Relaxed structures: Zr3Sc3Rh4In6

Hydrostatic pressure was applied to Zr3Sc3Rh4In6. The atoms and the lattice relaxed at each pressure.

Zr3Sc3Rh4In6 (Amm2), relaxed in SCAN+rVV10 (VASP):
{"group": "Amm2", "cell": {"a": 6.643, "b": 12.768, "c": 7.37}, "sites": [["In", "4c", 0.2441, 0, 0.7666], ["In", "8f", 0.2544, 0.1171, 0.1168], ["Rh", "8f", 0.2488, 0.1665, 0.5], ["Sc", "2a", 0, 0, 0.4203], ["Sc", "4e", 0.5, 0.2102, 0.7886], ["Zr", "2b", 0.5, 0, 0.4257], ["Zr", "4d", 0, 0.2127, 0.7884]]}

Zr3Sc3Rh4In6 (Amm2), at 4 GPa, relaxed in r2SCAN (VASP):
{"group": "Amm2", "cell": {"a": 6.56, "b": 12.769, "c": 7.372}, "sites": [["In", "4c", 0.2477, 0, 0.7672], ["In", "8f", 0.2521, 0.1166, 0.1164], ["Rh", "8f", 0.25, 0.1665, 0.4999], ["Sc", "2a", 0, 0, 0.4212], ["Sc", "4e", 0.5, 0.2101, 0.7887], ["Zr", "2b", 0.5, 0, 0.4233], ["Zr", "4d", 0, 0.2118, 0.7891]]}

Zr3Sc3Rh4In6 (Amm2), at 4 GPa, relaxed in PBEsol (VASP):
{"group": "Amm2", "cell": {"a": 6.49, "b": 12.671, "c": 7.314}, "sites": [["In", "4c", 0.2481, 0, 0.2333], ["In", "8f", 0.2519, 0.1168, 0.8834], ["Rh", "8f", 0.2504, 0.1665, 0.5], ["Sc", "2a", 0, 0, 0.5797], ["Sc", "4e", 0.5, 0.2097, 0.2106], ["Zr", "2b", 0.5, 0, 0.5784], ["Zr", "4d", 0, 0.2111, 0.2102]]}

Zr3Sc3Rh4In6 (Amm2), at 4 GPa, relaxed in SCAN+rVV10 (VASP):
{"group": "Amm2", "cell": {"a": 6.519, "b": 12.678, "c": 7.321}, "sites": [["In", "4c", 0.2482, 0, 0.7675], ["In", "8f", 0.2518, 0.1163, 0.1162], ["Rh", "8f", 0.2502, 0.1666, 0.5], ["Sc", "2a", 0, 0, 0.4202], ["Sc", "4e", 0.5, 0.2099, 0.7891], ["Zr", "2b", 0.5, 0, 0.4233], ["Zr", "4d", 0, 0.2118, 0.7892]]}

Zr3Sc3Rh4In6 (Amm2), at 8 GPa, relaxed in r2SCAN (VASP):
{"group": "Amm2", "cell": {"a": 6.469, "b": 12.674, "c": 7.317}, "sites": [["In", "4c", 0.2482, 0, 0.7678], ["In", "8f", 0.2521, 0.1163, 0.1161], ["Rh", "8f", 0.2504, 0.1665, 0.4999], ["Sc", "2a", 0, 0, 0.4202], ["Sc", "4e", 0.5, 0.2096, 0.7894], ["Zr", "2b", 0.5, 0, 0.4218], ["Zr", "4d", 0, 0.2111, 0.7897]]}

Zr3Sc3Rh4In6 (Amm2), at 8 GPa, relaxed in PBEsol (VASP):
{"group": "Amm2", "cell": {"a": 6.402, "b": 12.578, "c": 7.26}, "sites": [["In", "4c", 0.2486, 0, 0.2326], ["In", "8f", 0.2518, 0.1165, 0.8837], ["Rh", "8f", 0.2508, 0.1666, 0.5], ["Sc", "2a", 0, 0, 0.5806], ["Sc", "4e", 0.5, 0.2092, 0.21], ["Zr", "2b", 0.5, 0, 0.5798], ["Zr", "4d", 0, 0.2104, 0.2097]]}

Zr3Sc3Rh4In6 (Amm2), at 8 GPa, relaxed in SCAN+rVV10 (VASP):
{"group": "Amm2", "cell": {"a": 6.438, "b": 12.59, "c": 7.269}, "sites": [["In", "4c", 0.2498, 0, 0.2316], ["In", "8f", 0.2502, 0.1159, 0.8842], ["Rh", "8f", 0.2508, 0.1666, 0.5], ["Sc", "2a", 0, 0, 0.5799], ["Sc", "4e", 0.5, 0.2098, 0.2104], ["Zr", "2b", 0.5, 0, 0.5784], ["Zr", "4d", 0, 0.2111, 0.2105]]}

Zr3Sc3Rh4In6 (Amm2), at 16 GPa, relaxed in r2SCAN (VASP):
{"group": "Amm2", "cell": {"a": 6.319, "b": 12.512, "c": 7.223}, "sites": [["In", "4c", 0.2489, 0, 0.2312], ["In", "8f", 0.2518, 0.1157, 0.8844], ["Rh", "8f", 0.251, 0.1666, 0.5], ["Sc", "2a", 0, 0, 0.5814], ["Sc", "4e", 0.5, 0.2089, 0.2095], ["Zr", "2b", 0.5, 0, 0.5805], ["Zr", "4d", 0, 0.2101, 0.2094]]}

Zr3Sc3Rh4In6 (Amm2), at 16 GPa, relaxed in PBEsol (VASP):
{"group": "Amm2", "cell": {"a": 6.256, "b": 12.42, "c": 7.17}, "sites": [["In", "4c", 0.2493, 0, 0.7685], ["In", "8f", 0.2517, 0.1159, 0.1157], ["Rh", "8f", 0.2514, 0.1666, 0.5], ["Sc", "2a", 0, 0, 0.4179], ["Sc", "4e", 0.5, 0.2085, 0.791], ["Zr", "2b", 0.5, 0, 0.4182], ["Zr", "4d", 0, 0.2094, 0.791]]}

Zr3Sc3Rh4In6 (Amm2), at 16 GPa, relaxed in SCAN+rVV10 (VASP):
{"group": "Amm2", "cell": {"a": 6.305, "b": 12.434, "c": 7.179}, "sites": [["In", "4c", 0.2488, 0, 0.2312], ["In", "8f", 0.2527, 0.1157, 0.8844], ["Rh", "8f", 0.2506, 0.1666, 0.5], ["Sc", "2a", 0, 0, 0.5811], ["Sc", "4e", 0.5, 0.2091, 0.2099], ["Zr", "2b", 0.5, 0, 0.5801], ["Zr", "4d", 0, 0.2101, 0.2094]]}
